Relaxed structures: P-6m2 WC(11-20) on Pnma Ni3B(010)

3 cells of WC(11-20) on 2 of Ni3B(010), with [1-100] along [100]; the film is strained by +2.1% and +1.8% in the plane and −1.1% along its normal. The learned potential PET-MAD placed the film on the substrate, for up to three pairs of terminations. DFT then relaxed up to 6 Å on each side of the interface, with the rest of the substrate held and the rest of the film rigid, and the same atoms of each slab alone.

The interface (16 B, 24 C, 48 Ni and 24 W atoms), relaxed in r2SCAN+rVV10:
112
Lattice="0 5.1392 0 -8.6554 0 0 0 0 38.4" pbc="T T F"
Ni -7.971 1.649 7.511
Ni -3.643 1.649 7.511
Ni -7.185 4.216 7.511
Ni -2.857 4.216 7.511
Ni -5.891 2.423 8.595
Ni -1.563 2.423 8.595
Ni -4.934 4.995 8.595
Ni -0.606 4.995 8.595
B -6.772 0.611 8.668
B -2.444 0.611 8.668
B -8.383 3.183 8.669
B -4.055 3.183 8.669
Ni -7.996 1.638 9.897
Ni -3.668 1.638 9.897
Ni -7.155 4.205 9.897
Ni -2.827 4.205 9.897
Ni -5.828 0.93 10.662
Ni -1.5 0.93 10.662
Ni -4.996 3.501 10.662
Ni -0.668 3.501 10.662
Ni -8.094 0.144 11.905
Ni -3.766 0.144 11.905
B -4.591 1.967 11.891
B -0.263 1.967 11.891
Ni -7.055 2.713 11.905
Ni -2.727 2.713 11.905
B -6.232 4.537 11.893
B -1.904 4.537 11.893
Ni -5.822 0.927 13.119
Ni -1.494 0.927 13.119
Ni -4.997 3.496 13.119
Ni -0.669 3.496 13.119
Ni -7.986 1.643 13.927
Ni -3.658 1.643 13.927
Ni -7.161 4.213 13.927
Ni -2.833 4.213 13.927
B -6.709 0.59 15.126
Ni -1.674 2.42 15.13
B -8.443 3.169 15.11
B -2.471 0.6 15.194
Ni -5.87 2.411 15.213
B -4.01 3.182 15.203
Ni -4.869 5.022 15.168
Ni -0.595 5.023 15.157
Ni -7.926 1.613 16.325
Ni -7.15 4.173 16.3
Ni -3.724 1.656 16.459
Ni -2.79 4.258 16.459
Ni -0.688 3.427 17.026
Ni -4.901 3.701 17.192
Ni -1.529 1.019 17.262
Ni -5.97 0.743 17.557
B -8.525 1.868 18.142
B -4.715 2.061 18.118
Ni -8.233 5.074 18.3
Ni -6.771 3.133 18.498
B -1.901 4.511 18.453
Ni -3.692 0.156 18.699
Ni -3.108 2.722 18.986
Ni -0.671 3.206 19.268
B -6.442 5.03 19.32
Ni -1.388 0.965 19.749
Ni -5.277 1.554 19.887
Ni -7.646 1.481 19.956
C -3.683 2.529 20.989
W -5.088 4.141 20.973
W -2.249 4.13 21.028
W -7.903 4.166 21.03
C -0.745 2.539 21.081
C -6.51 2.553 21.156
W -5.064 1.608 22.441
W -2.185 1.597 22.368
C -3.64 5.035 22.392
C -0.737 5.02 22.422
W -7.951 1.612 22.466
C -6.488 5.033 22.453
C -6.511 2.459 23.89
C -3.627 2.458 23.854
C -0.75 2.455 23.863
W -7.955 4.169 23.882
W -5.067 4.173 23.871
W -2.186 4.163 23.859
W -7.958 1.596 25.316
W -5.069 1.596 25.311
W -2.188 1.596 25.297
C -6.51 5.03 25.317
C -3.625 5.033 25.308
C -0.748 5.029 25.312
C -6.515 2.457 26.747
C -3.63 2.457 26.747
C -0.745 2.457 26.747
W -7.955 4.168 26.753
W -5.069 4.168 26.753
W -2.184 4.168 26.753
W -7.956 1.613 28.177
W -5.071 1.613 28.177
W -2.186 1.613 28.177
C -6.515 5.028 28.18
C -3.63 5.028 28.18
C -0.744 5.028 28.18
C -6.514 2.479 29.636
C -3.628 2.479 29.636
C -0.743 2.479 29.636
W -7.955 4.172 29.67
W -5.069 4.172 29.67
W -2.184 4.172 29.67
C -6.512 0.025 30.922
C -3.627 0.025 30.922
C -0.742 0.025 30.922
W -7.956 1.478 30.917
W -5.071 1.478 30.917
W -2.186 1.478 30.917

The strained slab of P-6m2 WC(11-20) alone (24 C and 24 W atoms), relaxed in r2SCAN+rVV10:
48
Lattice="0 5.1392 0 -8.6554 0 0 0 0 23.04" pbc="T T F"
W -7.953 4.064 6.616
W -5.068 4.064 6.616
W -2.183 4.064 6.616
C -6.511 2.614 6.662
C -3.626 2.614 6.662
C -0.741 2.614 6.662
W -7.953 1.608 7.915
W -5.068 1.608 7.915
W -2.183 1.608 7.915
C -6.511 5.061 7.91
C -3.626 5.061 7.91
C -0.741 5.061 7.91
C -6.511 2.467 9.368
C -3.626 2.467 9.368
C -0.741 2.467 9.368
W -7.953 4.18 9.369
W -5.068 4.18 9.369
W -2.183 4.18 9.369
W -7.954 1.604 10.796
W -5.069 1.604 10.796
W -2.183 1.604 10.796
C -6.511 5.041 10.811
C -3.626 5.041 10.811
C -0.74 5.041 10.811
C -6.513 2.464 12.242
C -3.628 2.464 12.242
C -0.743 2.464 12.242
W -7.952 4.175 12.248
W -5.067 4.175 12.248
W -2.182 4.175 12.248
W -7.953 1.62 13.672
W -5.068 1.62 13.672
W -2.183 1.62 13.672
C -6.512 5.035 13.675
C -3.627 5.035 13.675
C -0.742 5.035 13.675
C -6.511 2.486 15.132
C -3.626 2.486 15.132
C -0.741 2.486 15.132
W -7.952 4.18 15.165
W -5.067 4.18 15.165
W -2.182 4.18 15.165
C -6.51 0.033 16.418
C -3.624 0.033 16.418
C -0.739 0.033 16.418
W -7.954 1.485 16.413
W -5.069 1.485 16.413
W -2.184 1.485 16.413

The interface (16 B, 24 C, 48 Ni and 24 W atoms), relaxed in r2SCAN+rVV10:
112
Lattice="0 5.1392 0 -8.6554 0 0 0 0 38.4" pbc="T T F"
Ni -5.935 2.408 7.624
Ni -1.607 2.408 7.624
Ni -4.889 4.976 7.621
Ni -0.561 4.976 7.621
B -6.66 0.619 7.769
B -2.333 0.619 7.769
B -8.49 3.189 7.768
B -4.162 3.189 7.768
Ni -8.014 1.612 8.718
Ni -3.686 1.612 8.718
Ni -7.138 4.181 8.718
Ni -2.811 4.181 8.718
Ni -5.839 0.917 9.656
Ni -1.511 0.917 9.656
Ni -4.986 3.49 9.656
Ni -0.658 3.49 9.656
Ni -8.084 0.148 10.84
Ni -3.756 0.148 10.84
Ni -7.065 2.716 10.838
Ni -2.738 2.716 10.838
B -4.584 1.964 10.869
B -0.256 1.964 10.869
B -6.241 4.532 10.873
B -1.913 4.532 10.873
Ni -5.822 0.927 12.083
Ni -1.494 0.927 12.083
Ni -4.997 3.496 12.083
Ni -0.669 3.496 12.083
Ni -7.986 1.643 12.89
Ni -3.658 1.643 12.89
Ni -7.161 4.213 12.89
Ni -2.833 4.213 12.89
B -6.758 0.605 14.121
B -2.43 0.605 14.121
Ni -5.927 2.431 14.121
Ni -1.599 2.431 14.121
B -8.389 3.174 14.121
B -4.061 3.174 14.121
Ni -4.893 5.001 14.121
Ni -0.565 5.001 14.121
Ni -3.678 1.657 15.348
Ni -7.134 4.201 15.322
Ni -2.838 4.225 15.345
Ni -7.954 1.651 15.354
Ni -0.666 3.477 16.106
Ni -5.81 0.906 16.24
Ni -1.499 0.923 16.176
Ni -4.988 3.556 16.211
Ni -8.06 0.097 17.295
B -0.216 1.927 17.306
Ni -2.758 2.684 17.32
Ni -3.714 0.142 17.424
B -4.609 2.006 17.385
Ni -6.962 2.79 17.411
B -1.823 4.531 17.371
B -6.16 4.609 17.582
Ni -0.432 3.493 18.487
Ni -1.653 0.977 18.723
Ni -5.67 1.059 18.785
Ni -4.964 3.464 18.784
Ni -7.988 1.551 19.124
Ni -2.45 3.762 19.298
Ni -7.248 4.483 19.602
Ni -3.775 0.258 19.812
C -7.97 0.878 20.907
C -2.269 0.946 20.911
W -6.52 2.509 20.922
W -3.7 2.546 20.946
W -0.82 2.501 20.896
C -5.107 0.948 20.969
W -3.674 0.012 22.326
C -8.025 3.394 22.293
C -5.113 3.43 22.31
C -2.24 3.423 22.315
W -6.568 5.117 22.262
W -0.799 5.111 22.251
C -8.011 0.826 23.717
C -5.125 0.842 23.746
C -2.228 0.84 23.742
W -6.569 2.543 23.747
W -0.795 2.545 23.743
W -3.68 2.557 23.765
C -8.008 3.409 25.183
C -5.126 3.416 25.189
C -2.234 3.415 25.19
W -6.566 5.116 25.17
W -3.679 5.119 25.187
W -0.794 5.116 25.168
C -8.01 0.838 26.619
C -5.125 0.838 26.619
C -2.239 0.838 26.619
W -6.564 2.549 26.625
W -3.679 2.549 26.625
W -0.794 2.549 26.625
W -6.565 5.134 28.049
W -3.68 5.134 28.049
W -0.795 5.134 28.049
C -8.009 3.409 28.052
C -5.124 3.409 28.052
C -2.239 3.409 28.052
C -8.008 0.861 29.508
C -5.123 0.861 29.508
C -2.238 0.861 29.508
W -6.564 2.554 29.541
W -3.679 2.554 29.541
W -0.794 2.554 29.541
C -8.006 3.546 30.794
C -5.121 3.546 30.794
C -2.236 3.546 30.794
W -6.566 4.998 30.789
W -3.68 4.998 30.789
W -0.795 4.998 30.789

The interface (16 B, 24 C, 48 Ni and 24 W atoms), relaxed in r2SCAN+rVV10:
112
Lattice="0 5.1392 0 -8.6554 0 0 0 0 38.4" pbc="T T F"
Ni -5.771 0.912 7.599
Ni -1.444 0.912 7.599
Ni -5.048 3.484 7.599
Ni -0.72 3.484 7.599
Ni -7.945 1.646 8.178
Ni -3.617 1.646 8.178
Ni -7.202 4.216 8.18
Ni -2.874 4.216 8.18
B -6.768 0.588 9.432
B -2.44 0.588 9.432
B -8.381 3.156 9.431
B -4.053 3.156 9.431
Ni -5.949 2.427 9.485
Ni -1.621 2.427 9.485
Ni -4.869 4.996 9.485
Ni -0.541 4.996 9.485
Ni -7.995 1.637 10.683
Ni -3.667 1.637 10.683
Ni -7.154 4.207 10.684
Ni -2.826 4.207 10.684
Ni -5.829 0.929 11.485
Ni -1.501 0.929 11.485
Ni -4.991 3.499 11.485
Ni -0.663 3.499 11.485
Ni -8.091 0.138 12.708
Ni -3.763 0.138 12.708
B -4.594 1.965 12.708
B -0.266 1.965 12.708
Ni -7.056 2.708 12.708
Ni -2.729 2.708 12.708
B -6.225 4.535 12.708
B -1.898 4.535 12.708
Ni -5.822 0.927 13.939
Ni -1.494 0.927 13.939
Ni -4.997 3.496 13.939
Ni -0.669 3.496 13.939
Ni -7.998 1.641 14.735
Ni -3.649 1.646 14.746
Ni -7.169 4.238 14.712
Ni -2.842 4.216 14.755
B -2.386 0.609 15.939
Ni -5.911 2.392 15.877
B -8.43 3.226 15.872
B -6.842 0.606 15.996
Ni -1.583 2.451 16.039
B -4.03 3.169 15.996
Ni -4.913 5.004 16.037
Ni -0.533 5.044 16.112
Ni -7.078 4.101 17.111
Ni -3.559 1.614 17.193
Ni -8.094 1.825 17.2
Ni -2.766 4.241 17.221
Ni -6.02 1.114 17.927
Ni -4.984 3.283 17.921
Ni -1.499 1.068 18.313
Ni -0.779 3.514 18.351
Ni -4.174 0.058 18.846
Ni -7.997 0.067 18.898
B -6.089 4.569 18.882
B -8.566 1.961 19.314
B -2.209 4.628 19.263
B -4.846 1.959 19.408
Ni -2.931 2.788 19.498
Ni -6.795 2.905 19.575
W -6.519 0.435 20.901
W -0.798 0.425 20.918
C -8.014 2.055 20.893
W -3.564 0.441 21.025
C -5.106 2.045 20.972
C -2.208 2.02 21.08
W -6.534 2.981 22.284
W -3.636 2.97 22.324
W -0.752 2.975 22.334
C -7.973 4.684 22.29
C -5.092 4.682 22.302
C -2.174 4.657 22.377
W -6.524 0.406 23.764
W -3.643 0.414 23.802
W -0.747 0.412 23.784
C -7.965 2.125 23.756
C -5.092 2.124 23.76
C -2.197 2.117 23.793
W -6.526 2.983 25.198
W -3.641 2.983 25.208
W -0.752 2.982 25.205
C -7.962 4.688 25.211
C -5.089 4.689 25.212
C -2.196 4.689 25.223
C -7.969 2.124 26.648
C -5.084 2.124 26.648
C -2.199 2.124 26.648
W -6.523 0.413 26.654
W -3.638 0.413 26.654
W -0.753 0.413 26.654
W -6.524 2.968 28.078
W -3.639 2.968 28.078
W -0.754 2.968 28.078
C -7.968 4.692 28.081
C -5.083 4.692 28.081
C -2.198 4.692 28.081
C -7.967 2.102 29.538
C -5.082 2.102 29.538
C -2.197 2.102 29.538
W -6.523 0.409 29.571
W -3.638 0.409 29.571
W -0.753 0.409 29.571
W -6.525 3.103 30.818
W -3.64 3.103 30.818
W -0.755 3.103 30.818
C -7.966 4.556 30.824
C -5.081 4.556 30.824
C -2.196 4.556 30.824
